Relaxed structures from a DFT study of the reaction H2Se(g) → SeH* + H* (dissociative adsorption) at the two atoms of one dimer (bare Si and bare Si) on clean Si(001)-2×1

They can include metastable forms and reference structures, such as a clean host or a free molecule. Learned potentials proposed many of the starting structures, and made any amorphous part.

A slab (H34SeSi112), relaxed in r2SCAN+rVV10 with the first 64 atoms held:
147
Lattice="15.3748 0 0 0 15.3748 0 0 0 25" pbc="T T F"
H 1.922 0.789 6
H 5.766 0.789 6
H 9.609 0.789 6
H 13.453 0.789 6
H 1.922 3.055 6
H 5.766 3.055 6
H 9.609 3.055 6
H 13.453 3.055 6
H 1.922 4.633 6
H 5.766 4.633 6
H 9.609 4.633 6
H 13.453 4.633 6
H 1.922 6.899 6
H 5.766 6.899 6
H 9.609 6.899 6
H 13.453 6.899 6
H 1.922 8.476 6
H 5.766 8.476 6
H 9.609 8.476 6
H 13.453 8.476 6
H 1.922 10.742 6
H 5.766 10.742 6
H 9.609 10.742 6
H 13.453 10.742 6
H 1.922 12.32 6
H 5.766 12.32 6
H 9.609 12.32 6
H 13.453 12.32 6
H 1.922 14.586 6
H 5.766 14.586 6
H 9.609 14.586 6
H 13.453 14.586 6
Si 1.922 1.922 6.968
Si 5.766 1.922 6.968
Si 9.609 1.922 6.968
Si 13.453 1.922 6.968
Si 1.922 5.766 6.968
Si 5.766 5.766 6.968
Si 9.609 5.766 6.968
Si 13.453 5.766 6.968
Si 1.922 9.609 6.968
Si 5.766 9.609 6.968
Si 9.609 9.609 6.968
Si 13.453 9.609 6.968
Si 1.922 13.453 6.968
Si 5.766 13.453 6.968
Si 9.609 13.453 6.968
Si 13.453 13.453 6.968
Si 0 1.922 8.327
Si 3.844 1.922 8.327
Si 7.687 1.922 8.327
Si 11.531 1.922 8.327
Si 0 5.766 8.327
Si 3.844 5.766 8.327
Si 7.687 5.766 8.327
Si 11.531 5.766 8.327
Si 0 9.609 8.327
Si 3.844 9.609 8.327
Si 7.687 9.609 8.327
Si 11.531 9.609 8.327
Si 0 13.453 8.327
Si 3.844 13.453 8.327
Si 7.687 13.453 8.327
Si 11.531 13.453 8.327
Si 3.861 0 9.687
Si 7.623 0 9.682
Si 11.546 0 9.686
Si 15.311 0 9.682
Si 3.905 3.843 9.68
Si 7.672 3.842 9.686
Si 11.588 3.844 9.688
Si 15.355 3.843 9.685
Si 3.861 7.687 9.685
Si 7.629 7.687 9.678
Si 11.558 7.687 9.678
Si 15.312 7.687 9.68
Si 3.905 11.532 9.68
Si 7.672 11.532 9.686
Si 11.588 11.53 9.688
Si 15.355 11.532 9.685
Si 1.89 -0.001 10.942
Si 9.575 0 10.942
Si 1.951 3.843 10.94
Si 1.891 7.687 10.939
Si 9.59 7.687 10.925
Si 1.951 11.531 10.939
Si 9.633 3.847 10.955
Si 9.632 11.528 10.955
Si 5.739 0 11.146
Si 13.425 0 11.142
Si 5.792 3.838 11.136
Si 13.479 3.843 11.143
Si 5.744 7.687 11.136
Si 13.431 7.687 11.141
Si 5.792 11.537 11.136
Si 13.479 11.531 11.143
Si 1.925 1.922 12.268
Si 9.61 1.918 12.276
Si 1.921 5.766 12.267
Si 9.641 5.78 12.258
Si 1.921 9.609 12.266
Si 9.641 9.595 12.258
Si 1.925 13.452 12.269
Si 9.61 13.457 12.277
Si 5.757 5.762 12.537
Si 13.449 5.763 12.549
Si 5.756 9.613 12.538
Si 13.449 9.611 12.549
Si 5.77 1.923 12.556
Si 13.455 1.92 12.552
Si 5.77 13.451 12.555
Si 13.456 13.455 12.552
Si 0.11 1.814 13.805
Si 7.796 1.806 13.817
Si 3.74 2.03 13.805
Si 11.429 2.02 13.809
Si 3.735 5.658 13.804
Si 11.416 5.71 13.79
Si 7.8 5.802 13.762
Si 0.103 5.871 13.798
Si 0.104 9.503 13.798
Si 7.799 9.572 13.761
Si 3.735 9.719 13.804
Si 11.415 9.665 13.789
Si 3.74 13.344 13.805
Si 11.43 13.356 13.809
Si 0.11 13.558 13.805
Si 7.796 13.569 13.818
Si 2.86 0 14.54
Si 0.992 3.845 14.538
Si 8.73 3.811 14.541
Si 2.852 7.688 14.54
Si 0.994 11.528 14.537
Si 8.729 11.564 14.542
Si 10.534 0.001 14.554
Si 8.482 7.687 15.009
Si 10.887 7.688 14.971
Si 10.942 3.865 15.227
Si 10.941 11.511 15.225
Si 0.635 -0.001 15.261
Si 8.306 0 15.281
Si 3.217 3.844 15.264
Si 0.623 7.687 15.258
Si 3.218 11.531 15.267
H 7.931 7.687 16.395
H 13.003 7.692 16.777
Se 11.58 7.689 17.161

A slab (H34SeSi112), relaxed in r2SCAN+rVV10 with the first 64 atoms held:
147
Lattice="15.3748 0 0 0 15.3748 0 0 0 25" pbc="T T F"
H 1.922 0.789 6
H 5.766 0.789 6
H 9.609 0.789 6
H 13.453 0.789 6
H 1.922 3.055 6
H 5.766 3.055 6
H 9.609 3.055 6
H 13.453 3.055 6
H 1.922 4.633 6
H 5.766 4.633 6
H 9.609 4.633 6
H 13.453 4.633 6
H 1.922 6.899 6
H 5.766 6.899 6
H 9.609 6.899 6
H 13.453 6.899 6
H 1.922 8.476 6
H 5.766 8.476 6
H 9.609 8.476 6
H 13.453 8.476 6
H 1.922 10.742 6
H 5.766 10.742 6
H 9.609 10.742 6
H 13.453 10.742 6
H 1.922 12.32 6
H 5.766 12.32 6
H 9.609 12.32 6
H 13.453 12.32 6
H 1.922 14.586 6
H 5.766 14.586 6
H 9.609 14.586 6
H 13.453 14.586 6
Si 1.922 1.922 6.968
Si 5.766 1.922 6.968
Si 9.609 1.922 6.968
Si 13.453 1.922 6.968
Si 1.922 5.766 6.968
Si 5.766 5.766 6.968
Si 9.609 5.766 6.968
Si 13.453 5.766 6.968
Si 1.922 9.609 6.968
Si 5.766 9.609 6.968
Si 9.609 9.609 6.968
Si 13.453 9.609 6.968
Si 1.922 13.453 6.968
Si 5.766 13.453 6.968
Si 9.609 13.453 6.968
Si 13.453 13.453 6.968
Si 0 1.922 8.327
Si 3.844 1.922 8.327
Si 7.687 1.922 8.327
Si 11.531 1.922 8.327
Si 0 5.766 8.327
Si 3.844 5.766 8.327
Si 7.687 5.766 8.327
Si 11.531 5.766 8.327
Si 0 9.609 8.327
Si 3.844 9.609 8.327
Si 7.687 9.609 8.327
Si 11.531 9.609 8.327
Si 0 13.453 8.327
Si 3.844 13.453 8.327
Si 7.687 13.453 8.327
Si 11.531 13.453 8.327
Si 3.866 0.002 9.682
Si 15.319 0.002 9.684
Si 3.901 3.846 9.682
Si 7.67 3.844 9.683
Si 11.592 3.845 9.679
Si 15.351 3.845 9.681
Si 3.851 7.681 9.698
Si 7.622 7.69 9.677
Si 11.544 7.689 9.684
Si 15.316 7.684 9.69
Si 3.904 11.53 9.685
Si 7.669 11.531 9.688
Si 11.596 11.531 9.683
Si 15.362 11.533 9.687
Si 7.632 15.372 9.675
Si 11.549 15.373 9.681
Si 1.902 0 10.946
Si 9.639 3.845 10.94
Si 1.941 3.863 10.937
Si 9.574 7.691 10.938
Si 1.951 11.522 10.949
Si 9.642 11.529 10.941
Si 9.582 15.372 10.939
Si 1.883 7.68 10.977
Si 5.792 3.85 11.135
Si 13.475 3.85 11.137
Si 5.743 7.698 11.135
Si 13.421 7.699 11.136
Si 5.791 11.524 11.146
Si 13.483 11.529 11.141
Si 5.749 15.361 11.127
Si 13.425 15.366 11.134
Si 1.921 1.941 12.247
Si 9.616 1.921 12.262
Si 1.93 5.741 12.312
Si 9.606 5.769 12.263
Si 1.94 9.612 12.284
Si 9.606 9.609 12.272
Si 1.929 13.455 12.274
Si 9.613 13.452 12.267
Si 5.8 1.911 12.517
Si 13.438 1.918 12.528
Si 5.778 5.776 12.536
Si 13.437 5.778 12.539
Si 5.769 13.45 12.549
Si 5.747 9.608 12.563
Si 13.462 9.613 12.556
Si 13.458 13.45 12.55
Si 3.772 1.946 13.743
Si 0.092 1.813 13.763
Si 7.806 1.806 13.8
Si 11.426 2.026 13.801
Si 11.417 5.666 13.799
Si 3.76 5.808 13.782
Si 0.061 5.919 13.825
Si 7.794 5.876 13.8
Si 0.116 9.505 13.81
Si 7.783 9.5 13.802
Si 3.712 9.653 13.805
Si 11.428 9.717 13.803
Si 3.749 13.321 13.815
Si 11.43 13.343 13.804
Si 0.114 13.546 13.801
Si 7.797 13.555 13.801
Si 8.678 3.844 14.527
Si 10.538 7.694 14.545
Si 1.016 11.519 14.534
Si 8.677 11.523 14.537
Si 2.836 15.334 14.532
Si 10.542 15.37 14.536
Si 0.8 3.873 14.553
Si 3.148 3.863 14.957
Si 3.086 7.713 15.003
Si 0.613 0.009 15.238
Si 3.234 11.496 15.242
Si 10.901 3.846 15.252
Si 0.659 7.709 15.27
Si 8.308 7.688 15.264
Si 10.902 11.53 15.261
Si 8.319 15.368 15.263
H 3.501 3.811 16.402
H 5.341 7.711 16.673
Se 3.943 7.671 17.139
